Relaxed surfaces of BaSrRuNbO6 (P63/mmc)

Miller indices refer to the conventional cell with roughly a = 5.7 Å, c = 18.7 Å. A slab's termination, or an adsorbate's site, needn't be the most stable one. Unless it was free, the lattice is the bulk crystal's, which may come from another functional.

A (10-10) slab (12 Ba, 12 Nb, 72 O, 12 Ru and 12 Sr atoms), relaxed in r2SCAN:
120
Lattice="5.6998 0 0 0 18.7935 0 0 0 30.6084" pbc="T T F"
O 0.191 9.655 7.769
O 0.191 18.535 7.769
O 2.832 4.698 8.588
Ba 0.039 4.698 8.706
Sr 5.67 12.041 8.833
Sr 5.67 16.15 8.833
Nb 0.011 1.11 8.927
Nb 0.011 8.286 8.927
O 3.122 11.587 8.905
O 3.122 16.604 8.905
O 4.196 2.183 9.037
O 4.196 7.214 9.037
O 1.401 2.288 9.342
O 1.401 7.109 9.342
O 1.535 14.095 9.46
O 4.357 14.095 9.594
Ru 2.909 3.454 10.147
Ru 2.909 5.943 10.147
Ba 2.852 9.514 10.347
Ru 2.896 12.862 10.306
Ru 2.896 15.329 10.306
Ba 2.852 18.677 10.347
O 5.616 0.167 10.543
O 5.616 9.229 10.543
O 4.355 4.698 10.945
O 1.571 4.698 11.083
O 1.348 11.658 11.079
O 1.348 16.532 11.079
O 4.321 11.714 11.318
O 4.321 16.477 11.318
O 2.999 2.221 11.936
O 2.999 7.176 11.936
Ba 0.045 14.095 11.982
O 2.762 14.095 11.954
Sr 0.063 2.75 12.071
Sr 0.063 6.647 12.071
Nb 0.036 10.662 12.123
Nb 0.036 17.529 12.123
O 1.494 9.433 12.792
O 1.494 18.758 12.792
O 4.323 9.48 12.933
O 4.323 18.71 12.933
Ba 2.913 4.698 13.547
Nb 2.906 1.187 13.615
O 5.698 4.698 13.605
Nb 2.906 8.21 13.615
O 0.161 11.732 13.68
Sr 2.91 12.178 13.711
Sr 2.91 16.013 13.711
O 0.161 16.458 13.68
O 1.472 2.301 14.327
O 1.472 7.096 14.327
O 4.28 2.289 14.452
O 4.28 7.108 14.452
O 4.381 14.095 14.494
O 1.506 14.095 14.624
Ru 0.063 3.471 15.239
Ru 0.063 5.926 15.239
Ba 0.057 0 15.304
O 2.833 0 15.304
Ba 0.057 9.397 15.304
O 2.833 9.397 15.304
Ru 0.063 12.867 15.369
Ru 0.063 15.323 15.369
O 1.506 4.698 15.985
O 4.381 4.698 16.114
O 4.28 11.685 16.156
O 4.28 16.505 16.156
O 1.472 11.698 16.281
O 1.472 16.492 16.281
O 0.161 2.335 16.928
Sr 2.91 2.781 16.898
Sr 2.91 6.616 16.898
O 0.161 7.061 16.928
Nb 2.906 10.583 16.994
O 5.698 14.095 17.004
Nb 2.906 17.607 16.994
Ba 2.913 14.095 17.062
O 4.323 0.083 17.675
O 4.323 9.313 17.675
O 1.494 0.036 17.816
O 1.494 9.361 17.816
Nb 0.036 1.265 18.486
Nb 0.036 8.132 18.486
Sr 0.063 12.146 18.537
Sr 0.063 16.044 18.537
Ba 0.045 4.698 18.627
O 2.762 4.698 18.655
O 2.999 11.617 18.672
O 2.999 16.573 18.672
O 4.321 2.317 19.29
O 4.321 7.08 19.29
O 1.348 2.261 19.53
O 1.348 7.135 19.53
O 1.571 14.095 19.526
O 4.355 14.095 19.664
O 5.616 9.564 20.066
O 5.616 18.626 20.066
Ba 2.852 0.117 20.261
Ru 2.896 3.465 20.302
Ru 2.896 5.932 20.302
Ba 2.852 9.28 20.261
Ru 2.909 12.851 20.462
Ru 2.909 15.339 20.462
O 4.357 4.698 21.014
O 1.535 4.698 21.148
O 1.401 11.684 21.266
O 1.401 16.506 21.266
O 4.196 11.58 21.571
O 4.196 16.611 21.571
O 3.122 2.19 21.704
O 3.122 7.207 21.704
Nb 0.011 10.507 21.682
Nb 0.011 17.683 21.682
Sr 5.67 2.644 21.775
Sr 5.67 6.753 21.775
Ba 0.039 14.095 21.903
O 2.832 14.095 22.02
O 0.191 0.259 22.839
O 0.191 9.138 22.839

A (10-10) slab (12 Ba, 12 Nb, 72 O, 12 Ru and 12 Sr atoms), relaxed in r2SCAN with the first 68 atoms held:
120
Lattice="5.6998 0 0 0 18.7935 0 0 0 33.0947" pbc="T T F"
O 0 11.691 12.836
O 0 16.499 12.836
Nb 2.85 1.204 12.862
O 0 4.698 12.877
Ba 2.85 4.698 12.862
Nb 2.85 8.193 12.862
Sr 2.85 12.118 12.862
Sr 2.85 16.072 12.862
O 1.447 2.295 13.672
O 4.252 2.295 13.672
O 1.447 7.102 13.672
O 4.252 7.102 13.672
O 1.412 14.095 13.692
O 4.288 14.095 13.692
Ba 0 0 14.507
O 2.85 0 14.507
Ru 0 3.491 14.507
Ru 0 5.906 14.507
Ba 0 9.397 14.507
O 2.85 9.397 14.507
Ru 0 12.887 14.507
Ru 0 15.303 14.507
O 1.412 4.698 15.322
O 4.288 4.698 15.322
O 1.447 11.691 15.343
O 4.252 11.691 15.343
O 1.447 16.499 15.343
O 4.252 16.499 15.343
O 0 14.095 16.137
O 0 2.295 16.178
Sr 2.85 2.722 16.153
Sr 2.85 6.675 16.153
O 0 7.102 16.178
Nb 2.85 10.601 16.153
Ba 2.85 14.095 16.153
Nb 2.85 17.59 16.153
O 1.425 0 16.975
O 4.275 0 16.975
O 1.425 9.397 16.975
O 4.275 9.397 16.975
Nb 0 1.204 17.798
Ba 0 4.698 17.798
O 2.85 4.698 17.813
Nb 0 8.193 17.798
O 2.85 11.691 17.772
Sr 0 12.118 17.798
Sr 0 16.072 17.798
O 2.85 16.499 17.772
O 1.403 2.295 18.608
O 4.297 2.295 18.608
O 1.403 7.102 18.608
O 4.297 7.102 18.608
O 1.438 14.095 18.628
O 4.262 14.095 18.628
O 0 0 19.443
Ba 2.85 0 19.443
Ru 2.85 3.491 19.443
Ru 2.85 5.906 19.443
O 0 9.397 19.443
Ba 2.85 9.397 19.443
Ru 2.85 12.887 19.443
Ru 2.85 15.303 19.443
O 1.438 4.698 20.259
O 4.262 4.698 20.259
O 1.403 11.691 20.279
O 4.297 11.691 20.279
O 1.403 16.499 20.279
O 4.297 16.499 20.279
O 2.85 11.499 8.049
O 2.85 16.691 8.049
Sr 0 12.18 8.209
Sr 0 16.011 8.209
O 1.438 14.095 8.645
O 4.262 14.095 8.645
Ba 2.85 9.456 9.492
Ru 2.85 12.861 9.475
Ru 2.85 15.329 9.475
Ba 2.85 18.734 9.492
O 0 0.179 9.777
O 0 9.218 9.777
O 1.388 11.672 10.37
O 4.311 11.672 10.37
O 1.388 16.518 10.37
O 4.311 16.518 10.37
O 2.85 14.095 11.139
Nb 0 10.587 11.172
Nb 0 17.604 11.172
O 2.85 2.319 11.258
O 2.85 7.077 11.258
Ba 0 14.095 11.289
Sr 0 2.147 11.496
Sr 0 7.25 11.496
O 1.426 0.022 12.076
O 4.274 0.022 12.076
O 1.426 9.374 12.076
O 4.274 9.374 12.076
Ba 0 14.095 20.938
Nb 0 10.468 20.981
O 2.85 14.095 21.031
Nb 0 17.722 20.981
O 2.85 2.257 21.068
Sr 0 2.734 21.105
Sr 0 6.662 21.105
O 2.85 7.14 21.068
O 1.416 9.46 21.901
O 4.284 9.46 21.901
O 1.416 18.73 21.901
O 4.284 18.73 21.901
Nb 2.85 1.273 22.636
Nb 2.85 8.124 22.636
O 0 4.698 22.73
Ba 2.85 4.698 23.006
O 1.444 2.236 23.459
O 4.255 2.236 23.459
O 1.444 7.161 23.459
O 4.255 7.161 23.459
Ru 0 3.493 24.293
Ru 0 5.904 24.293
O 1.319 4.698 25.088
O 4.381 4.698 25.088

A (11-20) slab (16 Ba, 16 Nb, 96 O, 16 Ru and 16 Sr atoms), relaxed in r2SCAN with the first 64 atoms held:
160
Lattice="9.8723 0 0 0 18.7935 0 0 0 27.1995" pbc="T T F"
Ba 0 0 12.175
O 4.936 0 12.175
Nb 6.582 1.204 12.175
O 8.201 2.295 12.175
Sr 3.291 2.722 12.175
Ru 0 3.491 12.175
O 1.63 4.698 12.175
Ba 6.582 4.698 12.175
Ru 0 5.906 12.175
Sr 3.291 6.675 12.175
O 8.201 7.102 12.175
Nb 6.582 8.193 12.175
Ba 0 9.397 12.175
O 4.936 9.397 12.175
Nb 3.291 10.601 12.175
O 1.671 11.691 12.175
Sr 6.582 12.118 12.175
Ru 0 12.887 12.175
Ba 3.291 14.095 12.175
O 8.242 14.095 12.175
Ru 0 15.303 12.175
Sr 6.582 16.072 12.175
O 1.671 16.499 12.175
Nb 3.291 17.59 12.175
O 2.468 0 13.6
O 7.404 0 13.6
O 0.836 2.295 13.622
O 5.772 2.295 13.577
O 4.121 4.698 13.613
O 9.057 4.698 13.587
O 0.836 7.102 13.622
O 5.772 7.102 13.577
O 2.468 9.397 13.6
O 7.404 9.397 13.6
O 4.101 11.691 13.577
O 9.037 11.691 13.622
O 0.815 14.095 13.587
O 5.751 14.095 13.613
O 4.101 16.499 13.577
O 9.037 16.499 13.622
O 0 0 15.025
Ba 4.936 0 15.025
Nb 1.645 1.204 15.025
O 3.265 2.295 15.025
Sr 8.227 2.722 15.025
Ru 4.936 3.491 15.025
Ba 1.645 4.698 15.025
O 6.566 4.698 15.025
Ru 4.936 5.906 15.025
Sr 8.227 6.675 15.025
O 3.265 7.102 15.025
Nb 1.645 8.193 15.025
O 0 9.397 15.025
Ba 4.936 9.397 15.025
Nb 8.227 10.601 15.025
O 6.607 11.691 15.025
Sr 1.645 12.118 15.025
Ru 4.936 12.887 15.025
O 3.306 14.095 15.025
Ba 8.227 14.095 15.025
Ru 4.936 15.303 15.025
Sr 1.645 16.072 15.025
O 6.607 16.499 15.025
Nb 8.227 17.59 15.025
O 3.96 4.663 7.979
O 5.913 14.131 7.979
O 0.698 7.071 8.15
O 9.174 11.723 8.15
O 7.405 9.164 8.241
O 2.467 9.63 8.241
O 0.461 2.511 8.304
O 9.411 16.283 8.304
O 3.232 2.052 9.032
O 6.641 16.741 9.032
Ru 4.797 3.458 9.195
Ba 1.636 4.885 9.153
Nb 1.668 8.255 9.191
Ba 4.936 9.397 9.242
Nb 8.205 10.538 9.191
Ba 8.237 13.909 9.153
Ru 5.075 15.336 9.195
O 0 0 9.268
Nb 1.452 1.384 9.341
O 6.479 4.55 9.326
Ru 4.885 5.828 9.346
Ru 4.987 12.965 9.346
O 3.394 14.244 9.326
Nb 8.421 17.41 9.341
Ba 4.936 0 9.443
O 3.313 7.134 9.392
O 6.56 11.66 9.392
Sr 8.411 7.191 9.465
O 0 9.397 9.536
Sr 1.462 11.603 9.465
Sr 8.124 2.757 9.584
Sr 1.748 16.036 9.584
O 7.415 0.156 10.561
O 2.458 18.638 10.561
O 4.171 4.587 10.709
O 9.101 4.712 10.693
O 5.787 7.084 10.719
O 4.086 11.709 10.719
O 0.771 14.082 10.693
O 5.702 14.206 10.709
O 5.686 2.238 10.752
O 4.187 16.555 10.752
O 1.012 2.248 10.91
O 0.878 7.126 10.851
O 2.485 9.414 10.884
O 7.388 9.38 10.884
O 8.994 11.668 10.851
O 8.86 16.546 10.91
O 2.452 0.017 16.315
O 5.814 2.271 16.349
O 5.948 7.149 16.289
O 3.924 11.645 16.289
O 4.058 16.522 16.349
O 7.421 18.777 16.315
O 0.749 7.159 16.447
O 9.123 11.635 16.447
O 0.85 2.312 16.481
O 4.165 4.685 16.507
O 9.107 4.809 16.491
O 0.765 13.984 16.491
O 5.707 14.109 16.507
O 9.022 16.481 16.481
O 2.478 9.241 16.639
O 7.394 9.552 16.639
Sr 3.188 6.64 17.616
Sr 6.684 12.154 17.616
O 4.936 0 17.664
Sr 3.474 2.206 17.734
Sr 6.398 16.587 17.734
O 8.249 2.263 17.808
Ba 0 9.397 17.757
O 1.624 16.53 17.808
Ru 9.821 3.569 17.854
O 1.543 4.847 17.874
Nb 6.388 8.013 17.858
O 4.936 9.397 17.932
Nb 3.485 10.78 17.858
O 8.33 13.947 17.874
Ru 0.051 15.225 17.854
Ba 0 0 17.958
Nb 6.604 1.142 18.009
Ba 6.572 4.512 18.046
Ru 9.734 5.939 18.004
Ru 0.139 12.854 18.004
Ba 3.301 14.281 18.046
Nb 3.269 17.652 18.009
O 8.168 7.345 18.168
O 1.704 11.449 18.168
O 5.398 6.886 18.896
O 4.475 11.907 18.896
O 2.469 0.233 18.958
O 5.634 2.326 19.05
O 4.238 16.467 19.05
O 7.403 18.561 18.958
O 8.896 4.734 19.221
O 0.976 14.059 19.221

A (10-12) slab (12 Ba, 12 Nb, 72 O, 12 Ru and 12 Sr atoms), relaxed in r2SCAN with the first 57 atoms held:
120
Lattice="5.6998 0 0 0 21.2287 0 0 0 30.3664" pbc="T T F"
Nb 2.85 8.619 12.101
O 1.425 7.171 12.27
O 4.275 7.171 12.27
O 1.425 17.785 12.27
O 4.275 17.785 12.27
Nb 0 5.723 12.438
O 1.403 4.381 12.648
O 4.297 4.381 12.648
O 2.85 20.187 12.631
Ru 2.85 2.933 12.832
Ru 0 13.547 12.832
Sr 0 20.578 12.807
O 1.438 1.485 12.991
O 4.262 1.485 12.991
Nb 2.85 18.469 13.558
O 0 11.72 13.713
Ba 2.85 11.713 13.727
O 2.85 8.832 14.042
O 1.447 14.218 14.128
O 4.252 14.218 14.128
Sr 0 9.198 14.264
O 0 6.023 14.455
Ba 2.85 6.023 14.455
Ba 0 16.638 14.455
O 2.85 16.638 14.455
Sr 0 2.849 14.646
O 1.447 19.058 14.782
O 4.252 19.058 14.782
O 2.85 3.215 14.867
O 0 0.326 15.197
Ba 2.85 0.334 15.183
Nb 2.85 14.807 15.352
O 1.438 10.562 15.918
O 4.262 10.562 15.918
Ru 2.85 9.114 16.078
Sr 0 12.698 16.102
Ru 0 19.728 16.078
O 1.403 7.666 16.262
O 4.297 7.666 16.262
O 2.85 13.088 16.278
Nb 0 6.324 16.471
O 1.425 4.876 16.64
O 4.275 4.876 16.64
O 1.425 15.49 16.64
O 4.275 15.49 16.64
Nb 2.85 3.427 16.808
O 1.447 2.085 17.018
O 4.252 2.085 17.018
O 0 17.892 17.001
Ru 0 0.637 17.201
Ru 2.85 11.252 17.201
Sr 2.85 18.282 17.177
O 1.412 20.418 17.361
O 4.288 20.418 17.361
Nb 0 16.173 17.928
Ba 0 9.418 18.096
O 2.85 9.425 18.083
O 0 21.034 7.717
Nb 0 20.606 9.414
O 0.001 10.904 9.789
O 0 18.763 9.829
O 1.468 16.329 9.932
O 4.233 16.329 9.932
Ba 0 8.399 10.049
Ba 2.85 18.493 10.012
O 2.85 8.107 10.202
Sr 2.849 11.452 10.165
O 1.418 0.102 10.41
O 4.282 0.102 10.41
O 0 5.488 10.521
Sr 2.85 5.488 10.735
O 2.85 2.736 10.825
Ba 0 2.594 10.866
Nb 0 16.833 10.888
O 1.414 12.851 11.543
O 4.286 12.851 11.543
Ru 2.85 0.814 11.674
Ru 0 11.407 11.655
Sr 2.85 15.098 11.673
O 1.46 9.962 11.89
O 4.241 9.962 11.89
O 0 15.356 12.083
O 0.001 6.521 18.451
Sr 2.849 6.866 18.631
O 0.004 14.235 18.601
O 1.509 11.912 18.691
O 4.197 11.911 18.681
O 2.85 3.73 18.853
Ba 0 3.79 18.867
Ba 2.85 14.428 18.852
Sr 2.851 0.478 19.006
O 0 0.995 19.219
O 1.37 16.738 19.183
O 4.332 16.729 19.19
O 2.857 19.275 19.591
Nb 5.698 12.526 19.733
Ba 0.001 19.215 19.67
Sr 2.851 10.317 20.281
O 1.527 8.18 20.449
O 4.174 8.179 20.448
Ru 2.849 17.378 20.511
Ru 0.001 6.761 20.604
Nb 2.851 3.891 20.726
O 5.697 10.83 20.736
O 1.521 5.361 20.765
O 4.182 5.36 20.765
Nb 0.001 1.081 21.07
O 1.425 2.629 21.083
O 4.275 2.627 21.083
O 5.685 13.596 21.188
O 2.83 15.643 21.198
O 1.405 21.09 21.334
O 4.3 21.089 21.337
Ru 0.001 8.991 21.497
Sr 0.01 16.078 21.486
Ru 2.851 19.601 21.519
O 4.215 18.144 21.707
O 1.483 18.15 21.707
Ba 2.851 7.029 22.425
O 0.001 7.279 22.545

A (11-24) slab (20 Ba, 20 Nb, 120 O, 20 Ru and 20 Sr atoms), relaxed in r2SCAN with the first 84 atoms held:
200
Lattice="9.8723 0 0 0 21.9806 0 0 0 29.1996" pbc="T T F"
Nb 3.291 3.152 12.168
Ru 4.936 8.65 12.17
Nb 6.582 14.142 12.168
Ru 4.936 19.64 12.17
Sr 1.645 9.307 12.569
Sr 8.227 20.298 12.569
O 1.671 4.084 12.734
O 8.201 15.074 12.734
O 2.468 1.383 12.762
O 7.404 1.383 12.762
O 0.815 6.872 12.773
O 5.751 6.885 12.751
O 6.607 9.673 12.79
O 2.468 12.374 12.762
O 7.404 12.374 12.762
O 4.121 17.876 12.751
O 9.057 17.862 12.773
O 3.265 20.663 12.79
Sr 6.582 4.449 12.955
Sr 3.291 15.44 12.955
Ru 0 5.107 13.354
Nb 8.227 10.605 13.356
Ru 0 16.097 13.354
Nb 1.645 21.596 13.356
O 4.101 3.357 13.933
O 5.772 14.347 13.933
O 0 0.644 13.98
Ba 4.936 0.644 13.98
O 9.037 3.334 13.971
Ba 3.291 6.139 13.98
O 8.242 6.139 13.98
O 4.101 8.922 14.028
O 9.037 8.945 13.99
O 0 11.635 13.98
Ba 4.936 11.635 13.98
O 0.836 14.324 13.971
O 1.63 17.13 13.98
Ba 6.582 17.13 13.98
O 0.836 19.936 13.99
O 5.772 19.912 14.028
Nb 8.227 1.674 14.605
Ru 0 7.172 14.607
Nb 1.645 12.664 14.605
Ru 0 18.162 14.607
Sr 6.582 7.829 15.006
Sr 3.291 18.82 15.006
O 6.607 2.606 15.17
O 0.815 5.407 15.187
O 5.751 5.394 15.21
O 1.671 8.195 15.227
O 2.468 10.896 15.199
O 7.404 10.896 15.199
O 3.265 13.596 15.17
O 4.121 16.384 15.21
O 9.057 16.397 15.187
O 8.201 19.185 15.227
O 2.468 21.886 15.199
O 7.404 21.886 15.199
Sr 1.645 2.971 15.392
Sr 8.227 13.962 15.392
Ru 4.936 3.629 15.791
Nb 3.291 9.127 15.793
Ru 4.936 14.619 15.791
Nb 6.582 20.118 15.793
O 4.101 1.856 16.408
O 9.037 1.879 16.37
O 3.306 4.661 16.417
Ba 8.227 4.661 16.417
O 4.101 7.467 16.426
Ba 0 10.157 16.417
O 4.936 10.157 16.417
O 5.772 12.846 16.408
O 0.836 12.869 16.37
Ba 1.645 15.652 16.417
O 6.566 15.652 16.417
O 5.772 18.458 16.426
Ba 0 21.147 16.417
O 4.936 21.147 16.417
O 9.037 7.444 16.464
O 0.836 18.434 16.464
Nb 3.291 0.195 17.041
Ru 4.936 5.694 17.043
Nb 6.582 11.186 17.041
Ru 4.936 16.684 17.043
O 9.2 20.641 8.002
O 7.124 4.774 8.094
O 0.735 9.009 8.127
O 8.508 17.879 8.317
Sr 6.472 7.112 8.357
Sr 3.277 18.271 8.462
Ru 0.046 18.97 8.497
Ru 9.751 7.405 8.728
O 9.728 5.49 8.879
O 4.187 6.301 9.03
O 5.683 17.226 9.029
O 1.191 17.269 9.017
Ba 6.794 19.887 9
Ba 4.815 3.562 9.11
O 8.395 8.719 9.091
Ba 3.21 9.039 9.109
O 1.665 20.089 9.097
Ba 5.023 14.546 9.194
O 5.512 0.8 9.305
O 4.313 11.702 9.309
O 9.781 14.842 9.352
Nb 8.098 4.598 9.665
Ru 0.043 9.724 9.794
Ru 0.008 21.005 9.788
Nb 1.497 15.554 9.852
O 7.559 2.814 10.122
O 2.462 13.774 10.105
O 3.379 16.42 10.213
O 5.691 8.466 10.259
Sr 8.015 16.6 10.319
O 4.219 19.439 10.261
O 2.578 2.769 10.397
O 1.664 10.897 10.392
O 7.172 13.628 10.392
Sr 3.322 21.877 10.403
O 8.173 21.964 10.422
O 6.716 5.639 10.497
Sr 6.44 11.029 10.533
Sr 1.743 5.691 10.694
Ru 4.973 17.588 10.843
Nb 6.559 1.004 10.856
Ru 4.91 6.633 10.872
Nb 3.261 12.034 10.855
O 9.112 4.767 11.442
O 3.254 7.689 11.424
Ba 9.793 13.028 11.404
O 6.617 18.7 11.409
Ba 0.006 2.098 11.537
O 4.082 4.858 11.516
O 8.994 10.388 11.523
O 5.796 15.811 11.488
O 5.067 2.25 11.569
O 4.088 10.424 11.646
O 4.818 13.139 11.596
O 1.01 15.851 11.61
Ba 1.688 18.592 11.614
O 0.855 21.405 11.571
O 5.731 21.44 11.636
Ba 8.184 7.59 11.683
Sr 1.502 6.429 17.364
O 1.65 1.228 17.494
O 8.235 12.169 17.497
O 3.203 17.596 17.496
O 6.621 6.676 17.566
O 7.381 9.421 17.642
Sr 8.293 17.513 17.599
O 2.556 20.408 17.633
O 7.424 20.487 17.572
O 0.825 3.922 17.705
O 5.65 3.905 17.71
O 2.472 9.346 17.671
O 4.222 14.88 17.685
O 9.067 14.873 17.674
Sr 6.596 1.284 17.946
Sr 3.336 12.453 17.914
Ru 9.835 2.091 18.244
Ru 0.025 13.104 18.248
Nb 8.244 7.717 18.4
Nb 1.685 18.719 18.365
O 9.048 0.38 18.687
O 4.183 0.573 18.693
O 5.683 11.513 18.681
O 8.981 5.923 18.849
O 4.023 6.157 18.815
O 0.806 11.319 18.764
O 0.787 16.935 18.81
O 5.609 17.311 18.824
O 0.112 19.745 18.828
Ba 3.157 2.997 18.898
O 0.05 8.6 18.897
O 1.622 14.166 18.925
O 8.213 3.161 18.952
Ba 6.699 13.973 19.061
Ba 5.113 9.063 19.217
Nb 1.712 9.787 19.35
Nb 8.182 20.629 19.319
Ru 9.838 4.186 19.42
Ru 9.832 15.229 19.404
Sr 6.506 5.328 19.734
Sr 3.309 16.194 19.724
Ba 4.771 20.052 19.676
O 7.571 18.928 19.783
O 7.211 7.718 19.935
O 8.18 16.202 19.937
O 2.635 18.608 19.93
O 0.759 2.513 19.967
O 3.115 10.752 19.961
O 9.137 13.526 19.995
O 1.652 5.201 20.051
O 6.876 21.647 20.083
Nb 3.093 6.309 20.414
O 2.577 8.136 20.385
Nb 6.466 17.084 20.506
O 5.479 15.531 20.796
O 4.424 5.65 21.439
O 5.663 18.266 21.575

A (11-21) slab (16 Ba, 16 Nb, 96 O, 16 Ru and 16 Sr atoms), relaxed in r2SCAN with the first 77 atoms held:
160
Lattice="9.8723 0 0 4.9361 19.0083 0 0 0 29.4928" pbc="T T F"
O 9.057 3.148 12.127
O 3.306 12.654 12.113
Ba 8.227 12.654 12.113
Ru 4.936 13.848 12.295
Sr 11.518 14.608 12.41
O 5.772 5.523 12.496
O 10.708 5.53 12.452
O 6.607 15.031 12.474
Nb 8.227 16.109 12.637
O 2.468 7.795 12.818
O 7.404 7.795 12.818
Ba 4.936 17.299 12.818
O 9.872 17.299 12.818
Nb 11.518 18.489 12.998
O 9.037 10.067 13.14
O 8.201 0.56 13.162
Sr 3.291 0.982 13.226
O 4.101 10.06 13.184
Ru 9.872 1.742 13.341
O 1.63 2.936 13.522
Ba 6.582 2.936 13.522
O 5.751 12.442 13.509
O 10.687 12.438 13.535
Ru 9.872 4.13 13.703
Sr 3.291 4.89 13.819
O 8.201 5.313 13.883
O 4.101 14.814 13.905
O 9.037 14.82 13.861
Nb 6.582 6.391 14.046
O 4.936 7.581 14.227
Ba 9.872 7.581 14.227
O 7.404 17.086 14.227
O 12.34 17.086 14.227
Nb 3.291 8.772 14.407
O 5.772 0.349 14.549
O 0.836 0.343 14.593
O 11.543 9.85 14.571
Sr 6.582 10.272 14.635
Ru 9.872 11.033 14.75
O 4.121 2.721 14.944
O 9.057 2.724 14.918
Ba 3.291 12.227 14.931
O 8.242 12.227 14.931
Ru 9.872 13.421 15.112
Sr 6.582 14.181 15.227
O 5.772 5.103 15.269
O 10.708 5.096 15.314
O 11.543 14.603 15.292
Nb 13.163 15.682 15.455
O 2.468 7.368 15.636
O 7.404 7.368 15.636
O 4.936 16.872 15.636
Ba 9.872 16.872 15.636
Nb 6.582 18.062 15.816
O 3.265 0.132 15.98
Sr 8.227 0.555 16.044
O 4.101 9.64 15.957
O 9.037 9.633 16.002
Ru 4.936 1.315 16.159
Ba 1.645 2.509 16.34
O 6.566 2.509 16.34
O 10.687 12.015 16.327
O 5.751 12.011 16.353
Ru 4.936 3.703 16.521
Sr 8.227 4.463 16.636
O 3.265 4.886 16.7
O 4.101 14.393 16.678
O 9.037 14.386 16.722
Nb 1.645 5.964 16.864
Ba 4.936 7.154 17.044
O 9.872 7.154 17.044
O 7.404 16.658 17.044
O 12.34 16.658 17.044
Nb 8.227 8.344 17.225
O 6.607 9.423 17.388
O 5.772 18.93 17.366
O 10.708 18.924 17.41
O 10.588 13.283 8.024
O 4.254 15.531 8.475
O 12.414 18.11 8.958
Ru 10.057 11.924 9.216
Ba 13.024 13.243 9.2
Sr 6.998 11.011 9.316
O 8.321 13.037 9.304
O 0.484 1.309 9.378
O 3.963 3.549 9.383
O 11.6 11.035 9.501
Ru 9.896 14.268 9.55
Nb 13.192 16.592 9.676
O 10.557 5.823 9.829
O 11.553 15.469 9.751
Sr 6.377 15.226 9.902
O 3.283 0.77 10.019
O 5.172 17.598 10.017
Ba 9.975 17.676 10.002
O 7.239 8.43 10.076
Nb 1.485 0.053 10.24
O 2.529 8.284 10.251
Ru 4.809 2.137 10.407
Sr 8.045 1.187 10.463
Ba 1.633 3.501 10.55
O 9.073 10.566 10.453
O 5.654 12.814 10.594
O 6.495 3.21 10.681
Ru 4.894 4.461 10.876
Nb 11.564 6.843 11.018
O 3.318 5.714 11.101
O 9.083 15.214 11.105
O 4.09 15.271 11.15
Sr 8.473 5.6 11.239
O 7.493 17.393 11.271
Ba 4.906 7.973 11.369
O 9.82 7.972 11.456
Nb 8.245 9.107 11.509
O 12.39 17.534 11.516
O 5.72 0.696 11.696
Sr 11.436 10.184 11.796
O 6.601 10.347 11.776
O 1.036 0.702 11.916
Ru 4.936 11.487 11.978
O 4.208 3.044 12.065
Sr 11.533 9.62 17.33
Ru 4.88 10.574 17.597
O 4.152 2.292 17.797
O 9.099 2.261 17.825
O 3.302 11.852 17.766
Sr 11.291 13.923 17.828
O 5.947 4.73 17.942
Ru 4.965 12.93 17.908
Ba 8.13 11.69 18.047
O 10.646 4.632 18.103
O 6.573 14.184 18.145
O 2.438 6.761 18.404
Ba 5.078 16.421 18.428
O 7.497 6.918 18.462
Nb 8.249 15.159 18.49
O 10.139 16.265 18.466
O 9.278 9.229 18.599
O 3.849 9.232 18.669
Nb 11.357 17.739 18.667
Sr 8.129 18.786 18.752
O 13.168 18.475 18.978
Ru 9.773 0.885 19.077
O 1.537 2.072 19.147
O 5.685 11.602 19.066
Sr 3.222 4.194 19.193
O 9.195 13.821 19.327
Ru 9.758 3.246 19.415
Ba 6.567 2.003 19.456
Nb 6.492 5.419 19.585
O 7.507 16.466 19.604
O 8.248 4.598 19.781
O 5.12 6.753 19.925
Ba 10.039 7.069 19.866
O 10.433 18.616 19.986
Nb 3.91 8.276 20.369
O 8.895 1.838 20.527
O 5.477 4.128 20.454
O 2.253 7.856 21.022
O 4.731 9.216 21.558
